Relaxed crystal structures

Nb2Te3 (C2/m), relaxed in r2SCAN+rVV10:
{"group": "C2/m", "cell": {"a": 15.151, "b": 3.696, "c": 10.544, "beta": 122.94}, "sites": [["Nb", "4i", 0.1684, 0, 0.3836], ["Nb", "4i", 0.2565, 0, 0.1267], ["Te", "4i", 0.09, 0, 0.8247], ["Te", "4i", 0.3727, 0, 0.4579], ["Te", "4i", 0.376, 0, 0.8478]]}

TlNb6Te8 (P-3), relaxed in r2SCAN+rVV10:
{"group": "P-3", "cell": {"a": 10.767, "c": 3.66}, "sites": [["Tl", "1a", 0, 0, 0], ["Nb", "6g", 0.1001, 0.4882, 0.2483], ["Te", "2d", "1/3", "2/3", 0.7491], ["Te", "6g", 0.064, 0.7273, 0.2537]]}

TlNb6Te8 (P-3), relaxed in r2SCAN:
{"group": "P-3", "cell": {"a": 10.839, "c": 3.677}, "sites": [["Tl", "1a", 0, 0, 0], ["Nb", "6g", 0.0995, 0.4883, 0.2483], ["Te", "2d", "1/3", "2/3", 0.7493], ["Te", "6g", 0.0635, 0.7255, 0.2534]]}

NaNb6Te8 (P-3), relaxed in r2SCAN+rVV10:
{"group": "P-3", "cell": {"a": 10.679, "c": 3.69}, "sites": [["Na", "1a", 0, 0, 0], ["Nb", "6g", 0.1004, 0.4892, 0.2489], ["Te", "2d", "1/3", "2/3", 0.7495], ["Te", "6g", 0.0614, 0.7291, 0.252]]}

PbNb6Te8 (P-3), relaxed in r2SCAN+rVV10:
{"group": "P-3", "cell": {"a": 10.717, "c": 3.655}, "sites": [["Pb", "1a", 0, 0, 0], ["Nb", "6g", 0.1003, 0.4883, 0.248], ["Te", "2d", "1/3", "2/3", 0.749], ["Te", "6g", 0.0629, 0.7293, 0.2529]]}

NbTe4 (P4/mcc), relaxed in r2SCAN+rVV10:
{"group": "P4/mcc", "cell": {"a": 6.54, "c": 6.884}, "sites": [["Nb", "2a", 0, 0, 0.25], ["Te", "8m", 0.1424, 0.3258, 0]]}

BiNb3Te3 (P63/m), relaxed in r2SCAN+rVV10:
{"group": "P6_3/m", "cell": {"a": 10.669, "c": 3.743}, "sites": [["Nb", "6h", 0.4876, 0.1035, 0.25], ["Bi", "2c", "1/3", "2/3", 0.25], ["Te", "6h", 0.337, 0.2733, 0.25]]}
